Relaxed point defects in TiSi2 (P6222)

Each is one defect in a periodic cell, named by the atoms that it adds and removes. Nearby atoms may have rearranged, and its site needn't be the most stable one. Unless it was free, the lattice is the bulk crystal's, which may come from another functional.

Sb in place of one Ti atom (SbSi48Ti23), relaxed in r2SCAN:
72
Lattice="4.7079 8.1544 0 4.7079 -8.1544 0 0 0 -13.1103" pbc="T T T"
Si 4.517 -6.686 -13.056
Si 2.357 -2.976 -13.109
Si 7.065 -2.753 -13.109
Si 4.905 -1.463 -13.056
Ti 7.065 0.002 -13.109
Si 2.358 2.981 -13.109
Ti 4.711 4.079 -13.104
Si 3.502 -4.728 -10.895
Si 5.921 -3.423 -10.895
Ti 3.535 -2.026 -10.932
Si 5.867 -0.652 -10.91
Si 8.264 0.656 -10.91
Ti 1.181 2.029 -10.932
Ti 5.878 2.039 -10.91
Si 3.511 3.398 -10.898
Si 5.913 4.76 -10.898
Ti 3.545 6.12 -10.91
Si 1.01 -0.639 -10.724
Si 3.706 0.643 -10.725
Ti 3.531 -6.116 -8.744
Si 5.928 -4.736 -8.736
Si 3.495 -3.415 -8.736
Ti 5.892 -2.034 -8.744
Si 3.558 -0.702 -8.684
Si 8.28 -0.663 -8.727
Si 1.157 0.706 -8.683
Si 5.85 0.667 -8.727
Ti 3.536 2.058 -8.694
Si 5.931 3.415 -8.723
Si 3.492 4.743 -8.723
Ti 5.887 6.101 -8.694
Si 4.697 -6.838 -6.553
Ti 4.711 -4.075 -6.554
Si 2.357 -2.776 -6.554
Si 7.065 -2.756 -6.554
Si 4.726 -1.313 -6.552
Ti 2.358 0.002 -6.554
Ti 7.065 0.002 -6.554
Si 4.726 1.316 -6.555
Si 2.357 2.78 -6.554
Si 7.065 2.76 -6.554
Ti 4.711 4.079 -6.554
Si 4.697 6.842 -6.555
Ti 5.887 -6.097 -4.413
Si 3.491 -4.739 -4.385
Si 5.931 -3.411 -4.385
Ti 3.536 -2.054 -4.413
Ti 8.239 -2.034 -4.364
Si 1.157 -0.702 -4.424
Si 5.85 -0.663 -4.381
Si 3.558 0.706 -4.424
Si 8.28 0.667 -4.381
Ti 5.891 2.038 -4.364
Si 3.495 3.418 -4.372
Si 5.928 4.74 -4.372
Si 3.705 -0.639 -2.383
Si 1.01 0.643 -2.383
Ti 3.545 -6.116 -2.198
Si 5.913 -4.756 -2.21
Si 3.51 -3.395 -2.21
Ti 1.18 -2.026 -2.176
Ti 5.878 -2.035 -2.198
Si 8.264 -0.652 -2.198
Si 5.867 0.656 -2.198
Ti 3.535 2.03 -2.176
Si 5.921 3.427 -2.213
Si 3.502 4.731 -2.213
Si 4.905 1.468 -0.052
Si 4.516 6.69 -0.052
Ti 4.711 -4.075 -0.004
Sb 2.357 0.002 0.001
Si 7.065 2.757 0.001

Sb in place of one Si atom (SbSi47Ti24), relaxed in r2SCAN:
72
Lattice="4.7079 8.1544 0 4.7079 -8.1544 0 0 0 -13.1103" pbc="T T T"
Si 7.064 -2.754 -13.101
Ti 7.038 -0.021 -13.1
Si 4.711 1.317 -13.109
Si 2.429 2.822 -13.086
Si 4.712 6.722 -13.109
Si 3.489 -4.718 -10.914
Si 5.929 -3.414 -10.913
Ti 3.534 -2.036 -10.926
Si 1.149 -0.664 -10.913
Si 5.831 -0.663 -10.917
Si 3.576 0.66 -10.922
Ti 5.89 2.041 -10.922
Ti 1.211 2.055 -10.862
Si 3.519 3.433 -10.902
Si 5.929 4.739 -10.92
Ti 3.533 6.119 -10.912
Si 8.198 0.607 -10.815
Ti 3.538 -6.107 -8.729
Si 5.929 -4.721 -8.719
Si 3.501 -3.41 -8.737
Ti 1.18 -2.038 -8.735
Ti 5.89 -2.033 -8.73
Si 3.57 -0.66 -8.737
Si 8.282 -0.678 -8.705
Si 1.142 0.653 -8.725
Si 5.849 0.66 -8.733
Ti 3.532 2.039 -8.737
Si 5.927 3.423 -8.736
Si 3.497 4.743 -8.728
Si 4.711 -6.834 -6.554
Ti 4.712 -4.073 -6.554
Si 2.359 -2.761 -6.56
Si 4.711 -1.311 -6.554
Ti 2.36 0.002 -6.555
Ti 7.063 0.002 -6.552
Si 4.711 1.322 -6.554
Si 2.36 2.762 -6.553
Si 7.063 2.762 -6.555
Ti 4.712 4.081 -6.554
Si 4.711 6.837 -6.554
Si 7.064 -2.761 -6.548
Ti 5.885 -6.107 -4.379
Si 3.494 -4.721 -4.389
Si 5.922 -3.409 -4.371
Ti 3.533 -2.033 -4.378
Si 1.141 -0.678 -4.403
Si 5.853 -0.659 -4.371
Si 3.573 0.66 -4.375
Si 8.28 0.653 -4.383
Ti 5.89 2.039 -4.371
Si 3.496 3.423 -4.371
Si 5.926 4.743 -4.38
Ti 3.535 6.117 -4.373
Si 1.224 0.606 -2.294
Si 5.934 -4.718 -2.194
Si 3.494 -3.414 -2.194
Ti 1.182 -2.036 -2.195
Ti 5.889 -2.036 -2.182
Si 3.592 -0.663 -2.191
Si 8.274 -0.664 -2.194
Si 5.847 0.66 -2.185
Ti 3.533 2.041 -2.186
Ti 8.212 2.055 -2.246
Si 5.904 3.433 -2.206
Si 3.494 4.739 -2.188
Sb 4.712 -6.813 0.001
Ti 4.711 -4.027 0.001
Si 2.359 -2.754 -0.006
Si 4.712 -1.313 0.001
Ti 2.385 -0.022 -0.008
Si 6.993 2.821 -0.022
Ti 4.711 4.076 0.001

Bi in place of one Ti atom (BiSi48Ti23), relaxed in r2SCAN:
72
Lattice="4.7079 8.1544 0 4.7079 -8.1544 0 0 0 -13.1103" pbc="T T T"
Si 2.357 -2.991 -13.109
Bi 2.357 0.002 -13.109
Ti 7.065 0.002 -13.109
Ti 4.711 4.079 -13.106
Si 4.488 -6.661 -13.041
Si 4.933 -1.488 -13.042
Ti 5.88 -6.115 -10.916
Si 3.499 -4.727 -10.888
Si 5.924 -3.424 -10.888
Ti 3.543 -2.036 -10.916
Si 5.872 -0.65 -10.907
Si 8.259 0.654 -10.907
Ti 5.881 2.039 -10.907
Si 3.513 3.395 -10.896
Si 5.911 4.764 -10.896
Ti 3.542 6.119 -10.907
Si 0.989 -0.627 -10.679
Si 3.726 0.631 -10.679
Si 5.926 -4.732 -8.731
Si 3.497 -3.419 -8.731
Ti 5.892 -2.033 -8.742
Si 3.552 -0.716 -8.669
Si 8.278 -0.664 -8.725
Si 1.163 0.72 -8.669
Si 5.853 0.668 -8.724
Ti 8.238 2.037 -8.742
Ti 3.537 2.063 -8.685
Si 5.933 3.414 -8.723
Si 3.49 4.745 -8.723
Ti 5.886 6.096 -8.686
Si 4.693 -6.839 -6.551
Ti 4.711 -4.075 -6.55
Si 2.357 -2.78 -6.554
Si 7.065 -2.756 -6.554
Si 4.73 -1.312 -6.551
Ti 2.358 0.002 -6.554
Ti 7.065 0.002 -6.554
Si 4.73 1.316 -6.556
Si 2.357 2.783 -6.554
Si 7.065 2.76 -6.554
Ti 4.711 4.079 -6.558
Si 4.693 6.843 -6.556
Ti 5.886 -6.092 -4.422
Si 3.49 -4.741 -4.384
Si 5.933 -3.41 -4.384
Ti 3.537 -2.059 -4.422
Ti 8.239 -2.033 -4.366
Si 1.164 -0.716 -4.439
Si 5.853 -0.664 -4.383
Si 3.551 0.72 -4.439
Si 8.278 0.668 -4.383
Ti 5.892 2.037 -4.366
Si 3.497 3.423 -4.377
Si 5.926 4.735 -4.377
Si 3.726 -0.626 -2.429
Si 0.989 0.63 -2.429
Ti 3.542 -6.115 -2.201
Si 5.911 -4.76 -2.212
Si 3.512 -3.391 -2.211
Ti 5.88 -2.035 -2.201
Si 8.259 -0.65 -2.2
Si 5.872 0.654 -2.2
Ti 3.543 2.04 -2.192
Si 5.924 3.427 -2.219
Si 3.499 4.731 -2.22
Ti 5.88 6.119 -2.191
Si 4.933 1.492 -0.066
Si 4.488 6.665 -0.067
Ti 4.711 -4.075 -0.001
Si 7.065 -2.761 0.001
Si 7.065 2.765 0.001
Si 2.358 2.995 0.001

Bi in place of one Si atom (BiSi47Ti24), relaxed in r2SCAN:
72
Lattice="4.7079 8.1544 0 4.7079 -8.1544 0 0 0 -13.1103" pbc="T T T"
Si 7.066 -2.753 -13.099
Ti 7.02 -0.035 -13.097
Si 4.711 1.318 -13.109
Si 2.448 2.84 -13.078
Si 4.711 6.688 -13.109
Si 3.491 -4.715 -10.912
Si 5.931 -3.413 -10.908
Ti 3.534 -2.036 -10.927
Si 1.151 -0.665 -10.911
Si 5.824 -0.666 -10.913
Si 3.578 0.659 -10.922
Ti 5.89 2.042 -10.922
Si 3.527 3.437 -10.895
Si 5.93 4.739 -10.919
Ti 3.534 6.118 -10.909
Si 8.165 0.588 -10.781
Ti 1.227 2.06 -10.834
Ti 3.539 -6.105 -8.725
Si 5.929 -4.716 -8.711
Si 3.503 -3.408 -8.737
Ti 1.18 -2.039 -8.734
Ti 5.89 -2.032 -8.726
Si 3.569 -0.662 -8.736
Si 8.284 -0.685 -8.694
Si 1.141 0.649 -8.718
Si 5.849 0.661 -8.732
Ti 3.531 2.038 -8.736
Si 5.928 3.423 -8.736
Si 3.499 4.745 -8.724
Si 4.711 -6.833 -6.554
Ti 4.712 -4.072 -6.554
Si 2.359 -2.762 -6.563
Si 4.711 -1.31 -6.554
Ti 2.361 0.001 -6.555
Ti 7.062 0.001 -6.553
Si 4.711 1.322 -6.554
Si 2.361 2.761 -6.551
Si 7.062 2.761 -6.556
Ti 4.712 4.081 -6.554
Si 4.711 6.834 -6.554
Si 7.064 -2.762 -6.545
Ti 5.884 -6.105 -4.383
Si 3.494 -4.716 -4.397
Si 5.92 -3.408 -4.371
Ti 3.532 -2.032 -4.382
Si 1.138 -0.686 -4.414
Si 5.854 -0.661 -4.372
Si 8.281 0.649 -4.389
Si 3.573 0.661 -4.376
Ti 5.891 2.038 -4.372
Si 3.495 3.424 -4.371
Si 5.925 4.745 -4.384
Ti 3.534 6.116 -4.374
Si 1.257 0.588 -2.328
Ti 8.195 2.061 -2.274
Si 5.932 -4.714 -2.196
Si 3.491 -3.413 -2.199
Ti 1.181 -2.036 -2.199
Ti 5.889 -2.036 -2.18
Si 3.599 -0.666 -2.194
Si 8.272 -0.665 -2.197
Si 5.845 0.659 -2.186
Ti 3.533 2.042 -2.186
Si 5.896 3.437 -2.213
Si 3.493 4.739 -2.189
Bi 4.711 -6.8 0.001
Ti 4.711 -3.995 0.001
Si 2.357 -2.753 -0.008
Si 4.712 -1.308 0.001
Ti 2.403 -0.035 -0.01
Si 6.974 2.84 -0.031
Ti 4.711 4.075 0.001

Rh in place of one Ti atom (RhSi48Ti23), relaxed in r2SCAN:
72
Lattice="4.7079 8.1544 0 4.7079 -8.1544 0 0 0 -13.1103" pbc="T T T"
Si 4.673 -6.785 -13.093
Ti 4.711 -4.075 -13.101
Si 4.749 -1.365 -13.093
Rh 2.358 0.001 -13.109
Ti 5.882 -6.107 -10.917
Si 3.493 -4.731 -10.903
Si 5.929 -3.42 -10.903
Ti 3.541 -2.044 -10.917
Si 1.117 -0.629 -10.935
Si 5.839 -0.649 -10.927
Si 3.598 0.632 -10.936
Si 8.292 0.652 -10.927
Ti 5.875 2.037 -10.934
Si 3.495 3.414 -10.925
Si 5.927 4.744 -10.924
Ti 3.547 6.12 -10.934
Ti 3.534 -6.115 -8.74
Si 5.927 -4.73 -8.734
Si 3.497 -3.421 -8.734
Ti 1.185 -2.037 -8.746
Ti 5.889 -2.036 -8.739
Si 3.58 -0.665 -8.728
Si 8.279 -0.658 -8.744
Si 1.135 0.668 -8.729
Si 5.852 0.661 -8.744
Ti 3.53 2.04 -8.746
Si 5.932 3.418 -8.736
Si 3.491 4.74 -8.736
Si 4.709 -6.828 -6.551
Si 2.358 -2.758 -6.554
Si 7.066 -2.762 -6.554
Si 4.715 -1.322 -6.55
Ti 2.358 0.002 -6.554
Ti 7.066 0.002 -6.554
Si 4.715 1.326 -6.558
Si 2.358 2.762 -6.554
Si 7.066 2.766 -6.554
Ti 4.712 4.079 -6.559
Si 4.709 6.832 -6.557
Ti 4.712 -4.075 -6.548
Si 3.491 -4.736 -4.372
Si 5.932 -3.414 -4.372
Ti 3.53 -2.036 -4.362
Si 1.135 -0.664 -4.379
Si 5.852 -0.658 -4.364
Si 3.58 0.669 -4.379
Si 8.279 0.662 -4.364
Ti 1.185 2.04 -4.362
Ti 5.889 2.04 -4.368
Si 3.497 3.425 -4.374
Si 5.927 4.734 -4.374
Ti 3.534 6.119 -4.368
Ti 3.547 -6.117 -2.174
Si 5.927 -4.74 -2.183
Si 3.495 -3.409 -2.183
Ti 5.875 -2.033 -2.174
Si 3.597 -0.629 -2.172
Si 8.291 -0.648 -2.181
Si 1.117 0.633 -2.172
Si 5.838 0.652 -2.181
Ti 3.541 2.048 -2.191
Si 5.929 3.424 -2.205
Si 3.494 4.735 -2.205
Ti 5.881 6.111 -2.191
Si 2.357 -2.812 0.001
Si 7.065 -2.757 0.001
Ti 7.065 0.002 0.001
Si 4.749 1.369 -0.015
Si 2.357 2.818 0.001
Si 7.065 2.761 0.001
Ti 4.711 4.08 -0.006
Si 4.673 6.79 -0.015

Rh in place of one Si atom (RhSi47Ti24), relaxed in r2SCAN:
72
Lattice="4.7079 8.1544 0 4.7079 -8.1544 0 0 0 -13.1103" pbc="T T T"
Ti 7.065 -0.027 -13.097
Si 7.109 2.707 -13.069
Ti 5.843 -6.102 -10.921
Si 3.462 -4.707 -10.893
Si 5.907 -3.419 -10.931
Ti 3.511 -2.027 -10.924
Ti 8.215 -2.038 -10.925
Si 5.82 -0.654 -10.916
Si 1.126 -0.649 -10.929
Si 3.554 0.665 -10.928
Si 8.214 0.681 -10.88
Ti 5.845 2.049 -10.912
Si 3.464 3.419 -10.931
Si 5.903 4.739 -10.921
Ti 3.523 -6.103 -8.728
Si 5.916 -4.722 -8.732
Si 3.483 -3.403 -8.734
Ti 5.872 -2.031 -8.744
Si 8.269 -0.655 -8.733
Si 3.554 -0.646 -8.744
Si 1.132 0.67 -8.733
Si 5.843 0.666 -8.733
Ti 3.53 2.048 -8.742
Si 5.913 3.432 -8.733
Si 3.48 4.741 -8.742
Ti 5.871 6.13 -8.746
Si 4.708 -6.828 -6.555
Ti 4.708 -4.057 -6.555
Si 2.352 -2.739 -6.552
Si 7.064 -2.739 -6.558
Si 4.708 -1.297 -6.555
Ti 2.353 0.019 -6.557
Ti 7.063 0.019 -6.554
Si 4.708 1.333 -6.555
Si 2.358 2.779 -6.557
Si 7.058 2.779 -6.553
Ti 4.708 4.103 -6.555
Si 4.708 6.855 -6.555
Si 3.5 -4.722 -4.379
Si 5.933 -3.403 -4.376
Ti 3.544 -2.031 -4.367
Si 1.147 -0.655 -4.377
Si 5.862 -0.646 -4.366
Si 3.573 0.666 -4.377
Si 8.283 0.67 -4.377
Ti 5.886 2.048 -4.368
Ti 1.185 2.051 -4.382
Si 3.503 3.432 -4.377
Si 5.936 4.741 -4.369
Ti 3.545 6.13 -4.364
Ti 3.573 -6.102 -2.19
Si 5.954 -4.707 -2.218
Si 3.509 -3.419 -2.179
Ti 1.201 -2.038 -2.185
Ti 5.905 -2.027 -2.187
Si 3.596 -0.654 -2.195
Si 8.289 -0.649 -2.181
Si 1.202 0.681 -2.231
Si 5.862 0.665 -2.182
Ti 3.571 2.049 -2.199
Si 5.952 3.419 -2.179
Si 3.513 4.739 -2.189
Rh 4.708 -7.01 0
Ti 4.708 -4.131 0
Si 2.356 -2.799 -0.001
Si 7.059 -2.799 0.001
Si 4.708 -1.359 0
Ti 2.351 -0.027 -0.013
Si 4.708 1.307 0
Si 2.307 2.707 -0.041
Ti 4.708 4.018 0
Si 4.708 6.707 0

W in place of one Ti atom (Si48Ti23W), relaxed in r2SCAN:
72
Lattice="4.7079 8.1544 0 4.7079 -8.1544 0 0 0 -13.1103" pbc="T T T"
Si 4.705 -6.823 -13.104
Ti 4.711 -4.075 -13.101
Si 7.065 -2.756 -13.109
Si 2.357 -2.743 -13.109
Si 4.717 -1.327 -13.105
Si 3.496 -4.731 -10.914
Si 5.927 -3.419 -10.914
Ti 3.531 -2.034 -10.927
Ti 8.238 -2.037 -10.928
Si 1.121 -0.65 -10.931
Si 5.845 -0.657 -10.925
Si 3.593 0.654 -10.93
Si 8.285 0.661 -10.924
Ti 1.184 2.038 -10.927
Ti 5.893 2.041 -10.928
Si 3.495 3.426 -10.924
Si 5.928 4.732 -10.924
Ti 3.534 -6.113 -8.736
Si 5.925 -4.731 -8.738
Si 3.498 -3.42 -8.738
Ti 1.184 -2.035 -8.746
Ti 5.889 -2.037 -8.736
Si 3.574 -0.659 -8.74
Si 8.278 -0.658 -8.738
Si 1.141 0.662 -8.74
Si 5.853 0.661 -8.739
Ti 3.531 2.039 -8.746
Si 5.929 3.421 -8.737
Si 3.494 4.737 -8.737
Si 4.711 -6.832 -6.551
Ti 4.711 -4.075 -6.552
Si 2.357 -2.762 -6.554
Si 7.066 -2.762 -6.554
Si 4.712 -1.318 -6.55
Ti 2.357 0.002 -6.554
Ti 7.065 0.002 -6.554
Si 4.712 1.322 -6.557
Si 2.358 2.765 -6.554
Si 7.065 2.766 -6.554
Ti 4.711 4.079 -6.555
Si 4.711 6.836 -6.557
Si 3.494 -4.733 -4.371
Si 5.929 -3.417 -4.371
Ti 3.531 -2.035 -4.362
Si 1.141 -0.658 -4.368
Si 5.853 -0.658 -4.369
Si 3.575 0.663 -4.368
Si 8.278 0.662 -4.37
Ti 1.184 2.039 -4.362
Ti 5.889 2.041 -4.372
Si 3.498 3.424 -4.37
Si 5.925 4.735 -4.37
Ti 3.534 6.117 -4.372
Ti 3.53 -6.113 -2.179
Si 5.928 -4.728 -2.184
Si 3.495 -3.422 -2.184
Ti 1.184 -2.034 -2.181
Ti 5.893 -2.037 -2.179
Si 8.285 -0.657 -2.184
Si 3.593 -0.65 -2.178
Si 1.121 0.654 -2.177
Si 5.845 0.661 -2.183
Ti 3.531 2.038 -2.181
Si 5.927 3.423 -2.194
Si 3.496 4.735 -2.194
W 2.357 0.002 0.001
Ti 7.066 0.002 0.001
Si 4.717 1.331 -0.003
Si 2.357 2.747 0.001
Si 7.065 2.76 0.001
Ti 4.711 4.079 -0.007
Si 4.705 6.827 -0.004

W in place of one Si atom (Si47Ti24W), relaxed in r2SCAN:
72
Lattice="4.7079 8.1544 0 4.7079 -8.1544 0 0 0 -13.1103" pbc="T T T"
Ti 4.711 -4.005 -13.109
Si 7.092 -2.753 -13.1
Si 4.712 -1.291 -13.108
Ti 7.053 0.02 -13.093
Si 4.711 1.333 -13.109
Si 2.351 2.776 -13.079
Si 3.526 -4.779 -10.921
Si 5.958 -3.407 -10.901
Ti 3.541 -2.062 -10.928
Si 1.152 -0.651 -10.943
Si 5.861 -0.656 -10.905
Si 3.603 0.645 -10.92
Si 8.27 0.651 -10.887
Ti 1.222 2.031 -10.865
Ti 5.895 2.044 -10.914
Si 3.511 3.423 -10.914
Si 5.927 4.731 -10.924
Ti 3.547 6.114 -10.914
Ti 1.185 -2.04 -8.75
Si 5.93 -4.722 -8.717
Si 3.507 -3.42 -8.732
Ti 5.896 -2.033 -8.729
Si 3.573 -0.665 -8.741
Si 8.296 -0.67 -8.73
Si 1.137 0.64 -8.713
Si 5.841 0.657 -8.731
Ti 3.533 2.033 -8.738
Ti 8.237 2.037 -8.72
Si 5.923 3.42 -8.736
Si 3.5 4.737 -8.734
Si 4.712 -6.843 -6.554
Ti 4.712 -4.077 -6.554
Si 2.355 -2.762 -6.559
Si 4.712 -1.316 -6.554
Ti 7.065 -0.006 -6.564
Si 4.712 1.311 -6.554
Si 2.364 2.754 -6.556
Si 7.06 2.755 -6.552
Ti 4.712 4.071 -6.554
Si 4.711 6.822 -6.554
Si 7.068 -2.762 -6.548
Ti 2.358 -0.006 -6.545
Si 3.493 -4.722 -4.391
Si 5.916 -3.42 -4.376
Ti 3.527 -2.032 -4.379
Si 1.127 -0.67 -4.378
Si 5.85 -0.664 -4.366
Si 8.285 0.641 -4.395
Si 3.582 0.657 -4.378
Ti 1.186 2.037 -4.388
Ti 5.89 2.032 -4.37
Si 3.5 3.42 -4.371
Si 5.923 4.737 -4.373
Ti 3.53 6.115 -4.357
Si 5.896 -4.779 -2.187
Si 3.465 -3.406 -2.207
Ti 5.881 -2.062 -2.18
Si 3.561 -0.656 -2.202
Si 8.269 -0.651 -2.163
Si 5.82 0.646 -2.188
Si 1.156 0.651 -2.223
Ti 3.527 2.044 -2.194
Ti 8.199 2.031 -2.244
Si 5.912 3.423 -2.194
Si 3.495 4.731 -2.183
Ti 5.875 6.113 -2.193
W 4.712 -6.667 0
Si 2.33 -2.754 -0.007
Ti 2.369 0.019 -0.014
Si 7.071 2.774 -0.028
Ti 4.711 4.063 0.001
Si 4.711 6.869 0.001

Ta in place of one Ti atom (Si48TaTi23), relaxed in r2SCAN:
72
Lattice="4.7079 8.1544 0 4.7079 -8.1544 0 0 0 -13.1103" pbc="T T T"
Si 4.694 -6.822 -13.108
Ti 4.712 -4.075 -13.106
Si 2.357 -2.768 -13.109
Si 7.066 -2.758 -13.109
Si 4.729 -1.329 -13.109
Si 3.497 -4.732 -10.919
Si 5.925 -3.418 -10.919
Ti 3.531 -2.033 -10.928
Ti 8.234 -2.038 -10.921
Si 1.116 -0.661 -10.909
Si 5.851 -0.657 -10.924
Si 3.599 0.665 -10.908
Si 8.279 0.66 -10.923
Ti 1.184 2.037 -10.928
Ti 5.897 2.042 -10.921
Si 3.499 3.425 -10.922
Si 5.924 4.733 -10.921
Ti 3.533 -6.113 -8.737
Si 5.925 -4.733 -8.739
Si 3.498 -3.417 -8.739
Ti 1.182 -2.037 -8.737
Ti 5.889 -2.037 -8.737
Si 3.571 -0.659 -8.738
Si 8.279 -0.657 -8.735
Si 1.144 0.662 -8.738
Si 5.852 0.66 -8.736
Ti 3.533 2.042 -8.737
Si 5.926 3.421 -8.736
Si 3.496 4.736 -8.736
Si 4.711 -6.835 -6.553
Ti 4.711 -4.075 -6.554
Si 2.357 -2.762 -6.554
Si 7.066 -2.76 -6.554
Si 4.712 -1.315 -6.553
Ti 2.357 0.002 -6.554
Ti 7.065 0.002 -6.554
Si 4.712 1.319 -6.555
Si 2.357 2.765 -6.554
Si 7.065 2.764 -6.554
Ti 4.711 4.079 -6.553
Si 4.711 6.839 -6.554
Si 3.496 -4.733 -4.372
Si 5.926 -3.417 -4.372
Ti 3.533 -2.038 -4.37
Si 1.144 -0.659 -4.37
Si 5.852 -0.657 -4.372
Si 3.571 0.663 -4.37
Si 8.279 0.661 -4.372
Ti 1.182 2.041 -4.37
Ti 5.889 2.041 -4.371
Si 3.498 3.421 -4.369
Si 5.925 4.737 -4.368
Ti 3.533 6.117 -4.371
Si 5.924 -4.729 -2.187
Si 3.499 -3.421 -2.186
Ti 1.184 -2.033 -2.18
Ti 5.897 -2.038 -2.186
Si 3.598 -0.661 -2.2
Si 8.279 -0.656 -2.184
Si 1.116 0.665 -2.199
Si 5.851 0.66 -2.184
Ti 3.531 2.037 -2.18
Ti 8.234 2.042 -2.187
Si 5.925 3.422 -2.188
Si 3.498 4.736 -2.188
Ta 2.358 0.002 0.001
Ti 7.066 0.002 0.001
Si 4.729 1.332 0.001
Si 2.357 2.772 0.001
Si 7.065 2.762 0.001
Ti 4.712 4.079 -0.002
Si 4.694 6.826 0

Ta in place of one Si atom (Si47TaTi24), relaxed in r2SCAN:
72
Lattice="4.7079 8.1544 0 4.7079 -8.1544 0 0 0 -13.1103" pbc="T T T"
Ti 4.711 -3.989 -13.109
Si 7.087 -2.76 -13.096
Si 4.712 -1.29 -13.108
Ti 7.018 -0.007 -13.09
Si 4.712 1.333 -13.109
Si 2.355 2.775 -13.06
Ti 4.711 4.067 -13.109
Si 1.157 -0.626 -10.956
Si 3.543 -4.788 -10.936
Si 5.955 -3.405 -10.898
Ti 3.539 -2.058 -10.931
Si 5.856 -0.662 -10.896
Si 3.608 0.649 -10.915
Si 8.226 0.644 -10.85
Ti 5.905 2.044 -10.918
Si 3.519 3.43 -10.91
Si 5.936 4.726 -10.924
Ti 3.545 6.114 -10.908
Ti 1.24 2.047 -10.834
Ti 1.182 -2.032 -8.761
Ti 3.53 -6.11 -8.715
Si 5.928 -4.715 -8.709
Si 3.505 -3.417 -8.736
Ti 5.895 -2.031 -8.721
Si 3.573 -0.663 -8.74
Si 8.292 -0.667 -8.726
Si 1.138 0.649 -8.712
Si 5.839 0.66 -8.729
Ti 3.53 2.035 -8.738
Si 5.924 3.423 -8.737
Si 3.501 4.744 -8.728
Si 4.711 -6.84 -6.554
Ti 4.711 -4.068 -6.554
Si 2.353 -2.758 -6.567
Si 4.712 -1.31 -6.554
Ti 7.066 -0.002 -6.562
Si 4.712 1.317 -6.554
Si 2.364 2.762 -6.555
Si 7.059 2.762 -6.553
Ti 4.712 4.078 -6.553
Si 4.71 6.828 -6.554
Si 7.07 -2.758 -6.541
Ti 2.357 -0.002 -6.545
Si 3.496 -4.716 -4.399
Si 5.918 -3.418 -4.372
Ti 3.528 -2.031 -4.387
Si 1.132 -0.669 -4.382
Si 5.85 -0.664 -4.367
Si 8.284 0.649 -4.397
Si 3.584 0.659 -4.379
Ti 1.185 2.044 -4.394
Ti 5.894 2.034 -4.37
Si 3.5 3.422 -4.371
Si 5.922 4.743 -4.379
Ti 8.241 -2.032 -4.346
Si 1.2 0.643 -2.263
Ti 8.18 2.047 -2.275
Si 5.878 -4.789 -2.172
Si 3.467 -3.406 -2.209
Ti 5.883 -2.06 -2.177
Si 3.568 -0.664 -2.211
Si 5.814 0.648 -2.192
Ti 3.517 2.043 -2.189
Si 5.904 3.429 -2.197
Si 3.485 4.725 -2.183
Ti 5.878 6.113 -2.199
Si 8.264 -0.627 -2.15
Ta 4.713 -6.759 -0.002
Si 2.336 -2.761 -0.011
Ti 2.405 -0.008 -0.017
Si 7.068 2.773 -0.047
Si 4.712 6.797 0.001

Mn in place of one Ti atom (MnSi48Ti23, net moment 2.3 μB), relaxed in r2SCAN:
72
Lattice="4.7079 8.1544 0 4.7079 -8.1544 0 0 0 -13.1103" pbc="T T T"
Si 4.715 -6.823 -13.099
Ti 4.712 -4.075 -13.104
Si 2.357 -2.775 -13.109
Si 4.707 -1.33 -13.103
Si 1.149 -0.634 -10.956
Si 3.564 0.637 -10.953
Si 3.497 -4.732 -10.913
Si 5.927 -3.417 -10.914
Ti 3.536 -2.038 -10.922
Si 5.841 -0.655 -10.929
Si 8.287 0.659 -10.925
Ti 1.179 2.044 -10.922
Ti 5.875 2.038 -10.935
Si 3.494 3.418 -10.928
Si 5.928 4.741 -10.926
Ti 3.55 6.122 -10.935
Ti 3.534 -6.113 -8.739
Si 5.927 -4.731 -8.736
Si 3.495 -3.418 -8.737
Ti 1.183 -2.033 -8.748
Ti 5.887 -2.036 -8.74
Si 3.579 -0.658 -8.735
Si 8.279 -0.657 -8.744
Si 1.137 0.662 -8.736
Si 5.851 0.66 -8.746
Ti 3.532 2.04 -8.748
Si 5.929 3.419 -8.738
Si 3.493 4.739 -8.74
Si 4.712 -6.831 -6.552
Ti 4.711 -4.075 -6.55
Si 2.357 -2.756 -6.554
Si 7.065 -2.761 -6.554
Si 4.712 -1.318 -6.551
Ti 2.357 0.002 -6.554
Ti 7.065 0.002 -6.554
Si 4.712 1.323 -6.557
Si 2.357 2.76 -6.554
Si 7.065 2.766 -6.553
Ti 4.711 4.079 -6.557
Si 4.711 6.835 -6.556
Si 3.494 -4.736 -4.368
Si 5.93 -3.415 -4.37
Ti 3.533 -2.036 -4.359
Si 1.136 -0.659 -4.373
Si 5.852 -0.657 -4.362
Si 3.579 0.662 -4.373
Si 8.279 0.662 -4.364
Ti 1.183 2.037 -4.36
Ti 5.887 2.039 -4.368
Si 3.495 3.422 -4.371
Si 5.928 4.734 -4.371
Ti 3.535 6.117 -4.369
Ti 3.549 -6.118 -2.173
Si 5.929 -4.737 -2.181
Si 3.494 -3.414 -2.181
Ti 1.179 -2.04 -2.186
Ti 5.875 -2.034 -2.173
Si 8.288 -0.654 -2.182
Si 3.563 -0.633 -2.155
Si 1.15 0.637 -2.153
Si 5.841 0.658 -2.179
Ti 3.537 2.043 -2.185
Si 5.927 3.421 -2.194
Si 3.497 4.736 -2.195
Si 7.066 -2.758 0.001
Mn 2.358 0.002 0.001
Ti 7.067 0.002 0.001
Si 4.709 1.334 -0.005
Si 2.356 2.777 0
Si 7.065 2.761 0.001
Ti 4.712 4.08 -0.003
Si 4.715 6.826 -0.009
